Relaxed structures from a DFT study of an ordered monolayer of the phosphonic acid C12H11O3P (R-PO(OH)2 → RPO3H* + ½ H2, R = biphenyl-4-yl) on bare Cu(111)

They can include metastable forms, forms that only their symmetry keeps from distorting, and reference structures, such as a clean host or a free molecule. Many lattices were held, and may come from another functional. Learned potentials proposed many of the starting structures, and made any amorphous part.

A slab (24 C, 28 Cu, 20 H, 6 O and 2 P atoms), relaxed in rev-vdW-DF2 with the first 14 atoms held:
80
Lattice="-6.2938 6.5407 0 -3.7763 -2.1802 0 0 0 36" pbc="T T F"
Cu -3.776 -0.727 1
Cu -1.259 -0.727 1
Cu -5.035 1.453 1
Cu -2.518 1.453 1
Cu -8.811 3.634 1
Cu -6.294 3.634 1
Cu -3.776 3.634 1
Cu -2.518 -1.453 3.055
Cu -6.294 0.727 3.055
Cu -3.776 0.727 3.055
Cu -1.259 0.727 3.055
Cu -7.553 2.907 3.055
Cu -5.035 2.907 3.055
Cu -6.294 5.087 3.055
Cu -3.778 -2.171 5.129
Cu -5.017 4.345 5.142
Cu -7.547 4.358 5.112
Cu -5.025 0.012 5.169
Cu -2.513 0 5.155
Cu -6.287 2.149 5.183
Cu -3.788 2.186 5.21
Cu -8.802 3.618 7.146
Cu -3.767 -0.729 7.21
Cu -2.506 1.463 7.2
Cu -6.288 3.634 7.155
Cu -7.544 5.772 7.179
Cu -5.023 1.461 7.33
Cu -3.786 3.663 7.359
O -7.165 5.457 9.104
O -3.679 -0.946 9.186
O -5.045 1.404 9.311
O -7.547 1.876 9.4
H -2.989 0.181 9.77
P -0.818 0.225 9.898
O -2.254 0.866 10.046
P -6.191 1.962 10.141
H -5.074 3.826 10.052
O -5.942 3.481 10.493
H -8.206 4.049 10.959
C -0.197 0.008 11.557
H -4.09 0.909 11.78
C -6.218 1.275 11.811
C -8.907 4.131 11.794
H -4.548 3.771 12.205
C -4.989 0.953 12.399
H -2.12 0.323 12.484
C -1.061 0.126 12.648
C -3.574 3.534 12.63
C -8.425 4.066 13.099
H -7.353 3.93 13.238
C -4.899 0.728 13.772
C -0.574 0.037 13.943
C -3.471 3.321 14.003
H -3.927 0.485 14.206
C -9.276 4.224 14.211
C -6.023 0.817 14.601
H -4.367 3.417 14.622
H -1.284 0.136 14.762
H -6.701 3.816 15.152
C -8.77 4.29 15.603
C -7.423 4.065 15.934
C -5.939 0.613 16.079
H -2.917 0.758 16.107
H -5.135 2.569 16.424
H -0.612 0.473 16.463
C -3.341 -1.91 16.659
C -2.55 1.599 16.701
C -5.493 1.655 16.895
C -6.98 4.189 17.25
H -5.919 4.096 17.473
C -9.205 4.691 17.979
C -2.486 1.462 18.088
C -5.484 1.546 18.285
C -7.866 4.471 18.288
H -2.785 0.519 18.541
H -3.64 -1.625 18.763
C -5.863 0.351 18.889
H -5.149 2.39 18.892
H -7.504 4.547 19.317
H -5.845 0.248 19.977

A slab (24 C, 28 Cu, 20 H, 6 O and 2 P atoms), relaxed in rev-vdW-DF2 with the first 14 atoms held:
80
Lattice="5.035 4.3604 0 -6.2938 2.1802 0 0 0 36" pbc="T T F"
Cu -2.518 1.453 1
Cu 0 1.453 1
Cu -3.776 3.634 1
Cu -1.259 3.634 1
Cu 1.259 3.634 1
Cu 3.776 3.634 1
Cu 0 5.814 1
Cu -1.259 0.727 3.055
Cu -5.035 2.907 3.055
Cu -2.518 2.907 3.055
Cu 0 2.907 3.055
Cu 2.517 2.907 3.055
Cu -1.259 5.087 3.055
Cu 1.259 5.087 3.055
Cu -1.267 2.151 5.129
Cu 0.016 4.332 5.12
Cu -1.267 6.502 5.144
Cu -3.76 2.161 5.154
Cu 1.267 2.16 5.15
Cu 2.523 4.343 5.199
Cu -2.537 4.352 5.169
Cu -1.249 3.606 7.147
Cu -0.01 1.412 7.168
Cu -3.804 3.596 7.239
Cu 1.222 3.61 7.223
Cu 0.001 5.778 7.173
Cu -2.485 1.463 7.266
Cu 3.822 3.576 7.32
O -2.326 1.47 9.239
O -3.81 3.461 9.165
O 1.193 3.796 9.207
O 3.723 3.55 9.396
H 0.549 2.665 9.825
P 2.49 4.428 9.794
H -1.299 5.853 9.869
O 0.279 1.745 10.239
O -0.268 5.919 10.18
P -4.73 3.002 10.259
H -2.196 4.227 11.507
C 2.322 4.468 11.594
H -0.94 1.313 11.759
H 0.434 3.411 11.808
C -4.007 3.111 11.901
C -1.708 0.77 12.307
C -2.842 3.797 12.278
C 1.27 3.883 12.322
H -0.644 6.308 12.617
C -4.809 2.542 12.897
C -2.516 3.93 13.632
C -1.698 0.77 13.693
C 1.283 3.895 13.717
H -1.609 4.474 13.912
H -0.905 1.308 14.218
C -4.5 2.712 14.233
H 0.472 3.4 14.258
C 2.335 4.492 14.432
C -3.356 3.41 14.635
H -5.125 2.244 14.993
H 4.545 4.125 15.904
C 2.425 4.513 15.907
H -0.987 3.071 15.954
C -3.096 3.505 16.088
H 0.331 4.898 16.277
C 3.677 4.349 16.526
H 1.126 1.718 16.58
C -1.819 3.3 16.625
C 1.314 4.746 16.727
C -4.164 3.725 16.978
C 3.82 4.419 17.905
C -1.614 3.317 18.004
C 1.457 4.833 18.111
H -0.617 3.114 18.4
C -3.956 3.758 18.352
H 4.804 4.27 18.356
C 2.705 4.669 18.706
H 0.585 5.06 18.729
C -2.676 3.555 18.872
H 1.497 1.771 19.023
H 2.811 4.742 19.792
H -2.512 3.569 19.953

A slab (24 C, 28 Cu, 20 H, 6 O and 2 P atoms), relaxed in rev-vdW-DF2 with the first 14 atoms held:
80
Lattice="5.035 4.3604 0 -6.2938 2.1802 0 0 0 36" pbc="T T F"
Cu -2.518 1.453 1
Cu 0 1.453 1
Cu -3.776 3.634 1
Cu -1.259 3.634 1
Cu 1.259 3.634 1
Cu 3.776 3.634 1
Cu 0 5.814 1
Cu -1.259 0.727 3.055
Cu -5.035 2.907 3.055
Cu -2.518 2.907 3.055
Cu 0 2.907 3.055
Cu 2.517 2.907 3.055
Cu -1.259 5.087 3.055
Cu 1.259 5.087 3.055
Cu -1.268 2.152 5.129
Cu 1.267 2.16 5.15
Cu 0.015 4.333 5.12
Cu -1.267 6.502 5.143
Cu -3.76 2.16 5.154
Cu 2.523 4.343 5.198
Cu -2.538 4.352 5.168
Cu -1.248 3.607 7.147
Cu -0.01 1.413 7.165
Cu -3.803 3.593 7.237
Cu 1.223 3.61 7.222
Cu 0.002 5.778 7.172
Cu -2.483 1.46 7.269
Cu 3.823 3.575 7.316
O -2.324 1.463 9.243
O -3.806 3.455 9.159
O 1.197 3.787 9.206
O 3.728 3.545 9.392
H 0.554 2.658 9.823
P 2.494 4.42 9.795
H -1.293 5.845 9.863
O 0.284 1.736 10.235
O -0.261 5.91 10.17
P -4.725 2.994 10.252
H -2.186 4.212 11.497
C 2.326 4.455 11.595
H -0.931 1.295 11.762
H 0.436 3.4 11.809
C -3.999 3.1 11.893
C -1.699 0.75 12.309
C -2.83 3.78 12.268
C 1.276 3.868 12.324
H -0.634 6.294 12.607
C -4.797 2.525 12.888
C -2.5 3.905 13.621
C -1.686 0.743 13.695
C 1.293 3.871 13.718
H -1.59 4.445 13.902
H -0.889 1.276 14.222
C -4.483 2.686 14.224
H 0.483 3.374 14.259
C 2.348 4.462 14.434
C -3.336 3.38 14.625
H -5.104 2.211 14.984
H -0.961 3.027 15.927
H 4.566 4.076 15.883
C 2.448 4.471 15.908
C -3.068 3.461 16.076
H 0.358 4.86 16.3
C 3.704 4.296 16.515
H 1.156 1.672 16.581
C -1.79 3.248 16.604
C 1.345 4.7 16.74
C -4.132 3.673 16.973
C 3.859 4.35 17.894
C -1.577 3.251 17.982
C 1.499 4.77 18.125
C -3.918 3.69 18.346
H -1.447 6.374 18.336
H -0.579 3.043 18.371
C 2.751 4.594 18.707
H 0.632 4.989 18.753
C -2.636 3.479 18.858
H 1.539 1.697 19.024
H 2.866 4.654 19.793
H -2.467 3.48 19.938

A slab (24 C, 28 Cu, 20 H, 6 O and 2 P atoms), relaxed in rev-vdW-DF2 with the first 14 atoms held:
80
Lattice="-6.2938 6.5407 0 -3.7763 -2.1802 0 0 0 36" pbc="T T F"
Cu -3.776 -0.727 1
Cu -1.259 -0.727 1
Cu -5.035 1.453 1
Cu -2.518 1.453 1
Cu -8.811 3.634 1
Cu -6.294 3.634 1
Cu -3.776 3.634 1
Cu -2.518 -1.453 3.055
Cu -6.294 0.727 3.055
Cu -3.776 0.727 3.055
Cu -1.259 0.727 3.055
Cu -7.553 2.907 3.055
Cu -5.035 2.907 3.055
Cu -6.294 5.087 3.055
Cu -5.024 0.002 5.093
Cu -2.509 -0.009 5.139
Cu -3.782 2.196 5.149
Cu -6.304 2.176 5.177
Cu -7.548 4.353 5.179
Cu -5.022 4.359 5.2
Cu -6.29 6.52 5.166
Cu -2.496 1.445 7.112
Cu -3.76 -0.729 7.173
Cu -5.006 1.469 7.177
Cu -6.288 3.611 7.23
Cu -1.277 -0.722 7.255
Cu -8.819 3.634 7.263
Cu -3.779 3.619 7.348
O -5.132 0.146 8.76
O -1.291 -0.612 9.381
O -3.584 3.377 9.43
O -8.846 3.576 9.376
O -6.401 3.673 9.539
H -7.375 3.336 9.574
H -2.322 0.29 9.889
P -2.447 2.475 9.869
P -6.364 5.215 9.947
O -2.975 1.028 10.176
H -4.548 -1.16 11.543
C -5.501 0.754 11.451
H -6.177 2.782 11.628
C -6.328 5.279 11.749
H -7.998 2.674 11.765
H -2.131 -0.826 12.094
C -4.778 -0.254 12.095
C -5.703 1.947 12.132
C -5.096 5.077 12.374
C -7.453 5.511 12.55
C -4.343 -0.122 13.404
C -5.285 2.074 13.455
C -4.981 5.103 13.76
H -3.806 -0.94 13.877
C -7.331 5.523 13.941
H -5.509 2.984 14
C -4.615 1.047 14.123
H -7.778 2.751 14.208
H -1.917 -0.806 14.55
C -6.103 5.294 14.575
H -3.542 3.232 15.283
C -4.253 1.217 15.543
C -3.763 2.446 16.007
H -4.912 -0.747 16.145
C -6.001 5.209 16.065
H -6.687 3.161 16.176
H -2.713 -1.514 16.329
C -4.478 0.199 16.478
C -6.346 4.031 16.742
C -9.323 4.112 16.825
C -3.529 2.656 17.359
H -6.923 1.437 17.693
C -4.246 0.413 17.837
C -6.252 3.953 18.131
C -9.257 4.044 18.216
C -3.774 1.644 18.286
H -4.482 -0.379 18.549
H -6.519 3.03 18.647
H -8.887 4.904 18.776
C -5.833 5.051 18.877
H -3.605 1.818 19.352
H -5.768 4.986 19.967

A slab (24 C, 32 Cu, 20 H, 6 O and 2 P atoms), relaxed in rev-vdW-DF2 with the first 16 atoms held:
84
Lattice="0 8.7209 0 -5.035 0 0 0 0 36" pbc="T T F"
Cu -2.518 1.453 1
Cu 0 1.453 1
Cu -3.776 3.634 1
Cu -1.259 3.634 1
Cu -2.518 5.814 1
Cu 0 5.814 1
Cu -3.776 7.994 1
Cu -1.259 7.994 1
Cu -3.776 0.727 3.055
Cu -1.259 0.727 3.055
Cu -2.518 2.907 3.055
Cu 0 2.907 3.055
Cu -3.776 5.087 3.055
Cu -1.259 5.087 3.055
Cu -2.518 7.267 3.055
Cu 0 7.267 3.055
Cu -3.772 2.159 5.132
Cu -2.52 4.345 5.139
Cu -1.249 6.514 5.143
Cu -2.529 8.685 5.13
Cu -1.248 2.165 5.151
Cu -0.013 4.344 5.166
Cu -3.793 6.525 5.172
Cu -5.028 8.719 5.153
Cu -2.489 1.39 7.148
Cu -5.023 1.474 7.244
Cu -3.783 3.608 7.173
Cu -1.314 3.601 7.238
Cu -2.512 5.817 7.182
Cu -1.253 7.966 7.154
Cu -5.033 5.758 7.285
Cu -3.797 7.961 7.25
O -4.11 8.121 9.233
O -4.614 1.938 9.259
O -1.82 3.592 9.346
O -4.996 5.403 9.403
O -2.232 1.041 9.511
O -2.375 6.053 9.518
H -1.949 2.014 9.609
H -3.352 5.845 9.665
P -3.798 0.773 9.808
P -1.306 4.911 9.919
C -3.906 0.682 11.6
C -1.318 4.862 11.712
H -2.233 8.028 11.735
H -0.551 2.029 11.782
H -3.03 3.53 11.815
H -4.676 6.216 11.933
C -4.873 1.396 12.317
C -2.99 8.591 12.291
C -2.299 4.116 12.383
C -0.395 5.616 12.45
C -4.92 1.306 13.709
C -3.033 8.517 13.681
C -2.349 4.121 13.776
C -0.438 5.599 13.844
H -2.307 7.894 14.211
H -0.644 1.87 14.26
H -3.119 3.537 14.29
C -3.995 0.518 14.408
H -4.739 6.178 14.411
C -1.413 4.853 14.524
C -4.015 0.462 15.896
C -1.451 4.825 16.014
H -0.694 7.864 16.009
H -2.307 1.772 16.133
H -4.807 3.47 16.195
H -3.138 6.176 16.179
C -3.066 1.175 16.645
C -4.979 8.423 16.576
C -0.528 4.051 16.731
C -2.412 5.563 16.722
C -3.085 1.135 18.041
C -4.988 8.368 17.971
C -0.571 4.005 18.126
C -2.448 5.528 18.117
H -0.707 7.761 18.477
H -2.341 1.705 18.602
H -3.202 6.113 18.647
C -4.044 0.367 18.707
H -4.882 3.388 18.663
C -1.53 4.745 18.822
H -4.056 0.329 19.799
H -1.563 4.713 19.914

A slab (24 C, 32 Cu, 20 H, 6 O and 2 P atoms), relaxed in rev-vdW-DF2 with the first 16 atoms held:
84
Lattice="-5.035 4.3604 0 -5.035 -4.3604 0 0 0 36" pbc="T T F"
Cu -5.035 -2.907 1
Cu -8.811 -0.727 1
Cu -6.294 -0.727 1
Cu -3.776 -0.727 1
Cu -1.259 -0.727 1
Cu -7.552 1.453 1
Cu -5.035 1.453 1
Cu -2.518 1.453 1
Cu -7.553 -1.454 3.055
Cu -5.035 -1.454 3.055
Cu -2.518 -1.454 3.055
Cu -8.811 0.727 3.055
Cu -6.294 0.727 3.055
Cu -3.776 0.727 3.055
Cu -1.259 0.727 3.055
Cu -5.035 2.907 3.055
Cu -6.272 -2.213 5.114
Cu -5.025 -0.025 5.145
Cu -2.541 -0.037 5.127
Cu -6.301 2.138 5.133
Cu -3.776 2.168 5.107
Cu -5.03 4.342 5.138
Cu -3.764 -2.202 5.225
Cu -7.569 -0.013 5.175
Cu -6.309 -0.784 7.142
Cu -1.304 -0.75 7.119
Cu -2.492 1.421 7.121
Cu -8.811 -0.777 7.242
Cu -5.01 1.413 7.156
Cu -5.029 -2.969 7.252
Cu -3.779 -0.738 7.32
Cu -7.514 1.4 7.351
O -4.553 2.414 8.953
O -5.009 -2.994 9.304
O -4.17 -0.559 9.303
O -6.882 1.375 9.473
H -0.816 0.256 9.684
O -1.453 -0.553 9.843
H -6.718 -0.107 9.78
O -6.596 -1.132 9.856
P -5.796 2.39 9.868
P -5.07 -1.593 9.95
H -8.323 -1.427 11.221
C -5.27 2.132 11.565
C -4.717 -1.804 11.698
H -3.436 -0.073 11.838
H -0.873 0.744 11.867
C -4 2.578 11.969
H -7.149 1.268 12.216
C -5.285 -2.887 12.39
C -3.915 -0.887 12.387
C -6.167 1.641 12.523
C -3.65 2.563 13.317
H -7.697 -1.431 13.615
C -5.056 -3.041 13.755
C -3.729 -1.024 13.762
C -5.811 1.638 13.868
H -5.48 -3.902 14.281
H -3.106 -0.306 14.301
C -4.558 2.113 14.293
C -4.3 -2.095 14.466
H -6.512 1.243 14.607
H -2.134 1.572 15.424
C -4.214 2.097 15.731
H -8.116 0.229 15.802
C -4.102 -2.228 15.931
C -2.915 1.775 16.162
H -5.099 -0.368 16.401
H -6.203 2.647 16.397
C -8.477 1.017 16.469
C -5.194 2.361 16.705
C -4.567 -1.233 16.804
C -2.615 1.674 17.52
H -6.641 -2.968 17.831
C -8.255 0.914 17.842
C -4.89 2.278 18.063
C -4.381 -1.357 18.182
H -7.712 0.054 18.234
C -3.604 1.922 18.475
C -3.699 -2.458 18.704
H -4.773 -0.585 18.847
H -5.667 2.497 18.799
H -3.368 1.843 19.54
H -3.544 -2.547 19.782

A slab (12 C, 20 Cu, 10 H, 3 O and 1 P atoms), relaxed in rev-vdW-DF2 with the first 10 atoms held:
46
Lattice="-5.035 4.3604 0 -3.7763 -2.1802 0 0 0 36" pbc="T T F"
Cu -3.776 -0.727 1
Cu -1.259 -0.727 1
Cu -7.552 1.453 1
Cu -5.035 1.453 1
Cu -2.518 1.453 1
Cu -2.518 -1.453 3.055
Cu -6.294 0.727 3.055
Cu -3.776 0.727 3.055
Cu -1.259 0.727 3.055
Cu -5.035 2.907 3.055
Cu -2.528 -0.011 5.142
Cu -6.282 2.156 5.136
Cu -5.045 4.344 5.117
Cu -5.053 -0.007 5.168
Cu -3.778 2.141 5.174
Cu -3.778 -0.775 7.189
Cu -7.569 1.457 7.165
Cu -6.302 3.603 7.186
Cu -2.533 1.413 7.256
Cu -5.053 1.465 7.299
O -1.838 1.159 9.143
O -5 1.456 9.343
P -5.597 0.211 10.058
H -4.017 2.248 10.074
O -3.26 2.782 10.552
H -3.769 -1.951 10.697
C -3.793 -1.266 11.546
C -4.615 -0.132 11.511
C -4.625 0.743 12.609
H -5.255 1.638 12.6
H -7.395 1.955 12.644
C -2.996 -1.518 12.66
C -3.828 0.482 13.718
C -2.991 -0.65 13.764
H -3.885 1.154 14.578
H -7.162 1.294 14.703
C -2.15 -0.916 14.952
C -6.815 2.136 15.308
H -1.942 1.168 15.488
C -1.716 0.139 15.776
C -6.057 1.893 16.453
H -5.797 0.865 16.724
C -0.962 -0.103 16.922
C -5.65 2.949 17.27
H -4.39 -1.445 17.531
H -5.052 2.758 18.164

A slab (12 C, 20 Cu, 10 H, 3 O and 1 P atoms), relaxed in rev-vdW-DF2 with the first 10 atoms held:
46
Lattice="-5.035 4.3604 0 -3.7763 -2.1802 0 0 0 36" pbc="T T F"
Cu -3.776 -0.727 1
Cu -1.259 -0.727 1
Cu -7.552 1.453 1
Cu -5.035 1.453 1
Cu -2.518 1.453 1
Cu -2.518 -1.453 3.055
Cu -6.294 0.727 3.055
Cu -3.776 0.727 3.055
Cu -1.259 0.727 3.055
Cu -5.035 2.907 3.055
Cu -6.297 2.162 5.116
Cu -3.76 2.154 5.137
Cu -5.04 4.349 5.139
Cu -5.034 -0.041 5.184
Cu -2.534 -0.008 5.171
Cu -7.55 1.427 7.183
Cu -5.044 1.459 7.171
Cu -6.284 3.587 7.183
Cu -3.779 -0.771 7.265
Cu -2.529 1.464 7.306
O -3.205 -1.001 9.182
O -2.557 1.474 9.344
H -5.362 0.12 10.087
P -3.175 0.248 10.07
O -4.613 0.669 10.551
H -6.405 2.445 10.75
C -2.205 -0.079 11.536
C -6.425 3.143 11.589
C -2.208 0.814 12.619
H -2.833 1.711 12.595
H -4.992 2.016 12.701
C -5.624 2.906 12.703
C -1.411 0.566 13.73
C -5.612 3.793 13.793
H -1.461 1.254 14.578
H -4.735 1.389 14.749
C -4.769 3.541 14.983
C -4.393 2.237 15.349
H -3.314 -0.911 15.508
C -8.12 2.423 15.802
C -3.636 2.005 16.497
H -3.37 0.981 16.774
C -7.367 2.192 16.952
C -7.014 0.888 17.309
H -7.027 3.036 17.558
H -6.418 0.705 18.206

A slab (12 C, 20 Cu, 10 H, 3 O and 1 P atoms), relaxed in rev-vdW-DF2 with the first 10 atoms held:
46
Lattice="-5.035 4.3604 0 -3.7763 -2.1802 0 0 0 36" pbc="T T F"
Cu -3.776 -0.727 1
Cu -1.259 -0.727 1
Cu -7.552 1.453 1
Cu -5.035 1.453 1
Cu -2.518 1.453 1
Cu -2.518 -1.453 3.055
Cu -6.294 0.727 3.055
Cu -3.776 0.727 3.055
Cu -1.259 0.727 3.055
Cu -5.035 2.907 3.055
Cu -2.533 -0.029 5.149
Cu -6.276 2.144 5.14
Cu -5.045 4.338 5.121
Cu -5.045 -0.019 5.169
Cu -3.776 2.135 5.167
Cu -3.779 -0.792 7.221
Cu -7.557 1.44 7.167
Cu -2.537 1.415 7.225
Cu -6.306 3.575 7.18
Cu -5.04 1.464 7.316
O -1.513 1.114 8.997
O -4.786 1.392 9.389
P -5.29 0.076 10.043
H -2.609 -1.085 10.143
H -3.725 2.09 10.133
O -2.93 2.508 10.66
C -2.935 -0.862 11.163
C -4.215 -0.344 11.406
H -6.087 2.921 11.972
C -2.05 -1.072 12.216
C -4.609 -0.104 12.729
H -5.623 0.249 12.938
C -2.411 -0.792 13.549
H -4.895 2.533 13.466
C -3.723 -0.333 13.776
C -5.212 2.835 14.465
C -6.489 3.393 14.671
H -4.079 -0.159 14.792
H -3.324 2.245 15.316
C -4.314 2.666 15.517
C -1.776 -0.565 15.981
H -2.748 -0.12 16.199
C -4.66 3.054 16.813
C -5.914 3.627 17.035
H -3.95 2.934 17.634
H -1.165 -0.412 18.04
